Relaxed point defects in Hf4TiN5 (R-3m)

Each is one defect in a periodic cell, named by the atoms that it adds and removes. Nearby atoms may have rearranged, and its site needn't be the most stable one. Unless it was free, the lattice is the bulk crystal's, which may come from another functional.

One Ti vacancy (Hf36N45Ti8), relaxed in r2SCAN:
89
Lattice="4.7539 8.234 0 -9.5078 0 0 0 -1.8298 12.8785" pbc="T T T"
Ti -6.377 0 0
Ti -3.131 0 0
Ti -1.568 2.715 0.003
Ti 1.568 2.715 0.003
Ti -4.754 2.752 0.032
N -4.754 0.912 1.211
N -6.342 3.659 1.209
N -3.166 3.659 1.209
N 0 3.67 1.209
N -1.575 6.4 1.208
N 1.575 6.4 1.208
N -7.854 0.955 1.252
N -1.654 0.955 1.252
N -4.754 6.325 1.25
Hf 0 1.794 2.387
Hf -3.203 7.338 2.39
Hf 3.203 7.338 2.39
Hf -6.305 1.849 2.516
Hf -3.203 1.849 2.516
Hf -4.754 4.537 2.515
Hf -1.594 4.572 2.465
Hf 1.594 4.572 2.465
Hf 0 7.328 2.468
N -6.349 -0.012 3.785
N -3.158 -0.012 3.785
N 0 0.002 3.779
N -4.754 2.744 3.85
N -1.568 2.741 3.79
N 1.568 2.741 3.79
N -3.162 5.506 3.792
N 0 5.489 3.786
N 3.162 5.506 3.792
Hf -7.917 0.91 5.125
Hf -4.754 0.921 5.138
Hf -1.591 0.91 5.125
Hf -6.327 3.655 5.141
Hf -3.181 3.655 5.141
Hf 0 3.661 5.125
Hf -4.754 6.399 5.126
Hf -1.586 6.408 5.132
Hf 1.586 6.408 5.132
N -7.931 -0.915 6.439
N -4.754 -0.915 6.439
N -1.577 -0.915 6.439
N -6.345 1.828 6.448
N -3.163 1.828 6.448
N 0 1.82 6.421
N -1.591 4.576 6.431
N 1.591 4.576 6.431
N -4.754 4.584 6.457
Hf -6.34 -0.004 7.746
Hf -3.168 -0.004 7.746
Hf -1.573 2.75 7.737
Hf 1.573 2.75 7.737
Hf 0 5.483 7.74
Hf 0 0.005 7.753
Hf -4.754 2.744 7.753
Hf -3.163 5.494 7.753
Hf 3.163 5.494 7.753
N 0 3.661 9.029
N -7.916 0.898 9.087
N -4.754 0.915 9.093
N -1.592 0.898 9.087
N -6.322 3.663 9.089
N -3.186 3.663 9.089
N -4.754 6.402 9.1
N -1.596 6.417 9.094
N 1.596 6.417 9.094
Hf -4.754 -0.924 10.41
Hf -6.348 1.832 10.413
Hf -3.159 1.832 10.413
Hf 0 1.867 10.363
Hf -1.551 4.555 10.362
Hf 1.551 4.555 10.362
Hf -7.956 -0.934 10.489
Hf -1.551 -0.934 10.489
Hf -4.754 4.61 10.492
N 0 0.079 11.628
N -3.1 5.449 11.627
N 3.1 5.449 11.627
N -6.329 0.004 11.671
N -3.179 0.004 11.671
N -4.754 2.734 11.669
N -1.588 2.745 11.67
N 1.588 2.745 11.67
N 0 5.492 11.667
Ti 0 3.652 12.847
Ti -3.186 3.689 12.875
Ti 3.186 3.689 12.875

One Hf vacancy (Hf35N45Ti9), relaxed in r2SCAN:
89
Lattice="4.7539 8.234 0 -9.5078 0 0 0 -1.8298 12.8785" pbc="T T T"
Ti -6.345 0.01 0
Ti -3.162 0.01 0
Ti -6.324 5.483 0.006
Ti -3.183 5.483 0.006
N -7.928 0.914 1.214
N -4.754 0.914 1.21
N -1.58 0.914 1.214
N -6.345 3.656 1.219
N -3.162 3.656 1.219
N 0 3.65 1.198
N -4.754 6.415 1.225
N -1.59 6.407 1.201
N 1.59 6.407 1.201
Hf -6.336 1.83 2.466
Hf -3.171 1.83 2.466
Hf 0 1.833 2.476
Hf -4.754 4.573 2.477
Hf -1.573 4.581 2.469
Hf 1.573 4.581 2.469
Hf -3.165 7.321 2.474
Hf 0 7.309 2.472
Hf 3.165 7.321 2.474
N 0 5.491 3.739
N -6.353 0.011 3.814
N -3.155 0.011 3.814
N 0 -0.001 3.806
N -4.754 2.744 3.816
N -1.588 2.728 3.809
N 1.588 2.728 3.809
N -3.184 5.497 3.81
N 3.184 5.497 3.81
Hf -4.754 0.901 5.141
Hf -6.353 3.665 5.142
Hf -3.155 3.665 5.142
Hf 0 3.714 5.09
Hf -1.539 6.375 5.089
Hf 1.539 6.375 5.089
Hf -7.955 0.896 5.193
Hf -1.553 0.896 5.193
Hf -4.754 6.44 5.196
N -6.332 1.832 6.445
N -3.175 1.832 6.445
N 0 1.887 6.392
N -4.754 4.567 6.443
N -3.118 7.291 6.392
N 3.118 7.291 6.392
N -4.754 -0.898 6.462
N -1.6 4.567 6.465
N 1.6 4.567 6.465
Hf -6.418 0 7.745
Hf -3.09 0 7.745
Hf -1.548 2.679 7.745
Hf 1.548 2.679 7.745
Hf 0 5.49 7.721
Hf -3.208 5.556 7.743
Hf 3.208 5.556 7.743
Hf -4.754 2.751 7.771
N -4.754 0.912 9.068
N -7.861 0.951 9.117
N -1.647 0.951 9.117
N -6.342 3.659 9.068
N -3.166 3.659 9.068
N 0 3.665 9.074
N -4.754 6.334 9.115
N -1.58 6.402 9.071
N 1.58 6.402 9.071
Hf -7.954 -0.899 10.339
Hf -1.554 -0.899 10.339
Hf 0 1.794 10.337
Hf -4.754 -0.91 10.405
Hf -1.594 4.571 10.398
Hf 1.594 4.571 10.398
Hf -6.32 1.841 10.458
Hf -3.188 1.841 10.458
Hf -4.754 4.552 10.451
N -6.352 -0.01 11.653
N -3.156 -0.01 11.653
N 0 0.003 11.656
N -4.754 2.746 11.709
N -1.57 2.739 11.654
N 1.57 2.739 11.654
N -3.165 5.505 11.656
N 0 5.49 11.655
N 3.165 5.505 11.656
Ti 0 -1.827 12.873
Ti -7.924 0.907 12.873
Ti -4.754 0.925 12.876
Ti -1.584 0.907 12.873
Ti 0 3.655 12.859

One N vacancy (Hf36N44Ti9), relaxed in r2SCAN:
89
Lattice="4.7539 8.234 0 -9.5078 0 0 0 -1.8298 12.8785" pbc="T T T"
Ti -7.859 2.777 0.033
Ti -1.649 2.777 0.033
Ti -4.754 8.161 0.028
N -7.934 0.924 1.187
N -4.754 0.911 1.207
N -1.574 0.924 1.187
N -6.331 3.667 1.21
N -3.177 3.667 1.21
N 0 3.651 1.193
N -4.754 6.39 1.213
N -1.581 6.404 1.216
N 1.581 6.404 1.216
Hf 0 1.83 2.43
Hf -6.346 1.825 2.473
Hf -3.162 1.825 2.473
Hf -4.754 4.569 2.472
Hf -1.576 4.569 2.476
Hf 1.576 4.569 2.476
Hf -3.167 7.336 2.466
Hf 0 7.325 2.469
Hf 3.167 7.336 2.466
N -6.336 -0.005 3.803
N -3.171 -0.005 3.803
N 0 0.002 3.807
N -4.754 2.746 3.797
N -1.577 2.737 3.799
N 1.577 2.737 3.799
N -3.17 5.497 3.791
N 0 5.503 3.786
N 3.17 5.497 3.791
Hf -7.92 0.919 5.131
Hf -4.754 0.919 5.126
Hf -1.588 0.919 5.131
Hf -6.337 3.666 5.133
Hf -3.17 3.666 5.133
Hf 0 3.675 5.128
Hf -4.754 6.39 5.141
Hf -1.578 6.392 5.133
Hf 1.578 6.392 5.133
N -7.934 -0.902 6.434
N -4.754 -0.9 6.437
N -1.574 -0.902 6.434
N -6.339 1.827 6.442
N -3.168 1.827 6.442
N 0 1.82 6.438
N -4.754 4.569 6.447
N -1.592 4.563 6.45
N 1.592 4.563 6.45
Hf -4.754 2.744 7.738
Hf -3.168 5.503 7.743
Hf 0 5.497 7.72
Hf 3.168 5.503 7.743
Hf -6.346 -0.008 7.753
Hf -3.162 -0.008 7.753
Hf 0 -0.002 7.785
Hf -1.575 2.738 7.75
Hf 1.575 2.738 7.75
N -7.901 0.931 9.057
N -4.754 0.923 9.084
N -1.606 0.931 9.057
N -6.333 3.657 9.078
N -3.175 3.657 9.078
N 0 3.665 9.076
N -4.754 6.37 9.057
N -1.581 6.398 9.083
N 1.581 6.398 9.083
Hf -7.931 -0.911 10.394
Hf -4.754 -0.913 10.412
Hf -1.577 -0.911 10.394
Hf -6.357 1.816 10.418
Hf -3.151 1.816 10.418
Hf 0 1.819 10.403
Hf -4.754 4.593 10.422
Hf -1.586 4.57 10.412
Hf 1.586 4.57 10.412
N -6.327 -0.004 11.673
N -3.181 -0.004 11.673
N -4.754 2.743 11.656
N -1.589 2.755 11.675
N 1.589 2.755 11.675
N -3.16 5.482 11.671
N 0 5.491 11.669
N 3.16 5.482 11.671
Ti -6.355 -1.825 12.873
Ti -3.153 -1.825 12.873
Ti -4.754 0.907 12.873
Ti -3.161 3.667 12.866
Ti 0 3.652 12.874
Ti 3.161 3.667 12.866
